Relaxed structures from a DFT study of SiH2 adsorbed on Mo/Si-terminated tetragonal MoSi2(110)

They can include metastable forms and reference structures, such as a clean host or a free molecule. Learned potentials proposed many of the starting structures, and made any amorphous part.

A slab (H2Mo28Si57), relaxed in rev-vdW-DF2 with the first 42 atoms held:
87
Lattice="12.0174 0 0 -6.0044 10.4182 0 0 0 22.5" pbc="T T F"
Si 10.746 0.245 6
Mo 8.155 0.744 6
Si 5.564 1.243 6
Si 3.021 1.733 6
Mo 0.43 2.232 6
Si 9.857 2.732 6
Si 7.314 3.222 6
Mo 4.723 3.721 6
Si 2.132 4.22 6
Si -0.411 4.71 6
Mo -3.002 5.209 6
Si 6.424 5.708 6
Si 3.881 6.198 6
Mo 1.29 6.697 6
Si -1.301 7.197 6
Si -3.844 7.686 6
Mo 5.583 8.186 6
Si 2.992 8.685 6
Si 0.449 9.175 6
Mo -2.142 9.674 6
Si -4.733 10.173 6
Mo 0 0 8.274
Si 9.426 0.499 8.274
Si 6.884 0.989 8.274
Mo 4.293 1.488 8.274
Si 1.702 1.988 8.274
Si -0.841 2.477 8.274
Mo 8.585 2.977 8.274
Si 5.994 3.476 8.274
Si 3.451 3.966 8.274
Mo 0.86 4.465 8.274
Si -1.731 4.964 8.274
Si 7.744 5.454 8.274
Mo 5.153 5.953 8.274
Si 2.562 6.452 8.274
Si 0.019 6.942 8.274
Mo -2.572 7.441 8.274
Si 6.854 7.941 8.274
Si 4.312 8.431 8.274
Mo 1.721 8.93 8.274
Si -0.871 9.429 8.274
Si -3.413 9.919 8.274
Mo 8.151 0.741 10.51
Si 3.037 1.724 10.547
Si 9.84 2.731 10.547
Mo 4.721 3.723 10.509
Mo -3.004 5.214 10.507
Mo 1.292 6.707 10.499
Mo 5.583 8.188 10.516
Mo -2.135 9.669 10.508
Si 10.73 0.239 10.586
Si 5.578 1.24 10.554
Mo 0.428 2.219 10.611
Si 7.3 3.228 10.555
Si 2.133 4.228 10.59
Si -0.408 4.718 10.588
Si 6.424 5.71 10.559
Si 3.875 6.199 10.557
Si -1.298 7.194 10.56
Si -3.849 7.688 10.571
Si 2.999 8.682 10.573
Si 0.45 9.171 10.565
Si -4.72 10.161 10.585
Mo 4.332 1.477 12.696
Mo 8.549 2.995 12.698
Mo 5.151 5.96 12.703
Mo -2.569 7.441 12.715
Mo 1.715 8.913 12.716
Si 9.365 0.504 12.838
Si 6.915 0.985 12.828
Si 1.877 2.027 12.846
Si -0.988 2.576 12.846
Si 5.968 3.48 12.819
Si 3.51 3.978 12.846
Mo 0.866 4.486 12.756
Si -1.781 4.993 12.834
Si 7.751 5.466 12.802
Si 2.539 6.45 12.794
Si 0.039 6.926 12.794
Si 6.82 7.946 12.834
Si 4.349 8.425 12.838
Si -0.885 9.425 12.812
Si -3.355 9.908 12.831
Mo 6.007 10.385 12.794
Si 0.362 1.874 14.544
H 0.015 0.11 14.627
H 0.396 2.04 16.026

A slab (H2Mo28Si57), relaxed in rev-vdW-DF2 with the first 42 atoms held:
87
Lattice="12.0174 0 0 -6.0044 10.4182 0 0 0 22.5" pbc="T T F"
Si 10.746 0.245 6
Mo 8.155 0.744 6
Si 5.564 1.243 6
Si 3.021 1.733 6
Mo 0.43 2.232 6
Si 9.857 2.732 6
Si 7.314 3.222 6
Mo 4.723 3.721 6
Si 2.132 4.22 6
Si -0.411 4.71 6
Mo -3.002 5.209 6
Si 6.424 5.708 6
Si 3.881 6.198 6
Mo 1.29 6.697 6
Si -1.301 7.197 6
Si -3.844 7.686 6
Mo 5.583 8.186 6
Si 2.992 8.685 6
Si 0.449 9.175 6
Mo -2.142 9.674 6
Si -4.733 10.173 6
Mo 0 0 8.274
Si 9.426 0.499 8.274
Si 6.884 0.989 8.274
Mo 4.293 1.488 8.274
Si 1.702 1.988 8.274
Si -0.841 2.477 8.274
Mo 8.585 2.977 8.274
Si 5.994 3.476 8.274
Si 3.451 3.966 8.274
Mo 0.86 4.465 8.274
Si -1.731 4.964 8.274
Si 7.744 5.454 8.274
Mo 5.153 5.953 8.274
Si 2.562 6.452 8.274
Si 0.019 6.942 8.274
Mo -2.572 7.441 8.274
Si 6.854 7.941 8.274
Si 4.312 8.431 8.274
Mo 1.721 8.93 8.274
Si -0.871 9.429 8.274
Si -3.413 9.919 8.274
Mo 8.156 0.742 10.509
Si 3.037 1.734 10.547
Si 9.841 2.741 10.547
Mo 4.727 3.724 10.51
Mo 9.008 5.215 10.508
Mo 1.29 6.696 10.516
Mo 5.581 8.176 10.499
Mo -2.14 9.669 10.508
Si 10.745 0.237 10.589
Si 5.577 1.237 10.555
Mo 0.433 2.246 10.611
Si 7.299 3.225 10.554
Si 2.148 4.226 10.587
Si -0.424 4.723 10.585
Si 6.423 5.712 10.565
Si 3.875 6.201 10.573
Si -1.296 7.195 10.571
Si -3.846 7.689 10.56
Si 2.998 8.684 10.557
Si 0.449 9.173 10.559
Si -4.736 10.165 10.588
Mo 4.328 1.47 12.698
Mo 8.546 2.988 12.696
Mo 5.158 5.97 12.716
Mo -2.575 7.442 12.715
Mo 1.722 8.923 12.703
Si 9.367 0.487 12.846
Si 6.91 0.985 12.819
Si 1.847 1.888 12.847
Si -1.017 2.437 12.846
Si 5.962 3.48 12.828
Si 3.512 3.961 12.838
Mo 0.866 4.499 12.794
Si -1.789 4.976 12.831
Si 7.758 5.459 12.813
Si 2.524 6.459 12.837
Si 0.053 6.938 12.834
Si 6.834 7.957 12.795
Si 4.334 8.433 12.795
Si -0.878 9.418 12.802
Si -3.363 9.89 12.835
Mo 6.007 10.397 12.755
Si 0.497 2.595 14.545
H 0.844 4.357 14.628
H 0.462 2.429 16.027

A slab (H2Mo28Si57), relaxed in rev-vdW-DF2 with the first 42 atoms held:
87
Lattice="12.0174 0 0 -6.0044 10.4182 0 0 0 22.5" pbc="T T F"
Si 10.746 0.245 6
Mo 8.155 0.744 6
Si 5.564 1.243 6
Si 3.021 1.733 6
Mo 0.43 2.232 6
Si 9.857 2.732 6
Si 7.314 3.222 6
Mo 4.723 3.721 6
Si 2.132 4.22 6
Si -0.411 4.71 6
Mo -3.002 5.209 6
Si 6.424 5.708 6
Si 3.881 6.198 6
Mo 1.29 6.697 6
Si -1.301 7.197 6
Si -3.844 7.686 6
Mo 5.583 8.186 6
Si 2.992 8.685 6
Si 0.449 9.175 6
Mo -2.142 9.674 6
Si -4.733 10.173 6
Mo 0 0 8.274
Si 9.426 0.499 8.274
Si 6.884 0.989 8.274
Mo 4.293 1.488 8.274
Si 1.702 1.988 8.274
Si -0.841 2.477 8.274
Mo 8.585 2.977 8.274
Si 5.994 3.476 8.274
Si 3.451 3.966 8.274
Mo 0.86 4.465 8.274
Si -1.731 4.964 8.274
Si 7.744 5.454 8.274
Mo 5.153 5.953 8.274
Si 2.562 6.452 8.274
Si 0.019 6.942 8.274
Mo -2.572 7.441 8.274
Si 6.854 7.941 8.274
Si 4.312 8.431 8.274
Mo 1.721 8.93 8.274
Si -0.871 9.429 8.274
Si -3.413 9.919 8.274
Mo 8.155 0.747 10.515
Mo 0.432 2.23 10.513
Mo 4.724 3.718 10.514
Si 6.41 5.715 10.545
Mo 1.293 6.7 10.517
Mo 5.577 8.189 10.509
Mo -2.143 9.672 10.521
Si 10.744 0.246 10.57
Si 5.565 1.242 10.566
Si 3.022 1.731 10.568
Si 9.858 2.728 10.577
Si 7.312 3.221 10.574
Si 2.138 4.218 10.566
Si -0.402 4.713 10.563
Mo -2.994 5.219 10.554
Si 3.875 6.199 10.566
Si -1.29 7.201 10.582
Si -3.855 7.696 10.568
Si 2.992 8.688 10.568
Si 0.449 9.177 10.571
Si -4.734 10.174 10.569
Mo 4.291 1.478 12.719
Mo 8.576 2.977 12.735
Mo 0.873 4.46 12.712
Si 7.682 5.457 12.748
Mo 5.142 5.953 12.714
Mo 1.726 8.937 12.72
Mo -6.002 10.416 12.723
Si 9.399 0.512 12.825
Si 6.906 0.981 12.819
Si 1.69 1.99 12.816
Si -0.794 2.458 12.828
Si 5.959 3.466 12.835
Si 3.48 3.961 12.825
Si -1.71 4.881 12.843
Si 2.533 6.458 12.828
Si 0.054 6.937 12.849
Mo -2.583 7.438 12.757
Si 6.818 7.941 12.838
Si 4.337 8.425 12.819
Si -0.894 9.422 12.834
Si -3.393 9.901 12.831
Si -2.578 6.061 14.847
H 8.269 5.491 15.612
H -1.377 5.716 15.698

A slab (H2Mo28Si57), relaxed in rev-vdW-DF2 with the first 42 atoms held:
87
Lattice="12.0174 0 0 -6.0044 10.4182 0 0 0 22.5" pbc="T T F"
Si 10.746 0.245 6
Mo 8.155 0.744 6
Si 5.564 1.243 6
Si 3.021 1.733 6
Mo 0.43 2.232 6
Si 9.857 2.732 6
Si 7.314 3.222 6
Mo 4.723 3.721 6
Si 2.132 4.22 6
Si -0.411 4.71 6
Mo -3.002 5.209 6
Si 6.424 5.708 6
Si 3.881 6.198 6
Mo 1.29 6.697 6
Si -1.301 7.197 6
Si -3.844 7.686 6
Mo 5.583 8.186 6
Si 2.992 8.685 6
Si 0.449 9.175 6
Mo -2.142 9.674 6
Si -4.733 10.173 6
Mo 0 0 8.274
Si 9.426 0.499 8.274
Si 6.884 0.989 8.274
Mo 4.293 1.488 8.274
Si 1.702 1.988 8.274
Si -0.841 2.477 8.274
Mo 8.585 2.977 8.274
Si 5.994 3.476 8.274
Si 3.451 3.966 8.274
Mo 0.86 4.465 8.274
Si -1.731 4.964 8.274
Si 7.744 5.454 8.274
Mo 5.153 5.953 8.274
Si 2.562 6.452 8.274
Si 0.019 6.942 8.274
Mo -2.572 7.441 8.274
Si 6.854 7.941 8.274
Si 4.312 8.431 8.274
Mo 1.721 8.93 8.274
Si -0.871 9.429 8.274
Si -3.413 9.919 8.274
Mo 0.423 2.233 10.521
Si 7.305 3.234 10.546
Mo 4.716 3.702 10.495
Mo -2.997 5.228 10.496
Si 6.431 5.695 10.547
Mo 1.295 6.705 10.534
Mo 5.589 8.182 10.538
Mo -2.146 9.676 10.507
Si 10.743 0.24 10.606
Mo 8.154 0.737 10.557
Si 5.566 1.234 10.577
Si 3.013 1.729 10.557
Si 9.857 2.754 10.558
Si 2.13 4.21 10.558
Si -0.412 4.72 10.559
Si 3.879 6.176 10.561
Si -1.292 7.202 10.567
Si -3.846 7.694 10.571
Si 3.013 8.685 10.6
Si 0.444 9.176 10.571
Si -4.742 10.172 10.581
Mo 4.27 1.465 12.713
Mo 8.551 3.066 12.694
Mo 0.864 4.46 12.705
Mo 5.182 5.872 12.696
Mo -2.558 7.469 12.713
Mo 11.977 0.021 12.786
Si 9.44 0.798 12.841
Si 1.671 1.964 12.813
Si -0.806 2.534 12.846
Si 5.965 3.419 12.792
Si 3.473 3.941 12.797
Si -1.753 4.997 12.798
Si 7.772 5.514 12.794
Si 2.542 6.392 12.85
Si 4.381 8.188 12.838
Mo 1.74 8.888 12.813
Si -0.871 9.419 12.824
Si -3.408 9.916 12.799
Si 6.88 1.018 12.866
Si 0.059 6.947 12.852
Si 6.864 7.919 12.87
Si 3.644 9.625 14.412
H 1.729 8.962 14.6
H 3.78 9.668 15.896
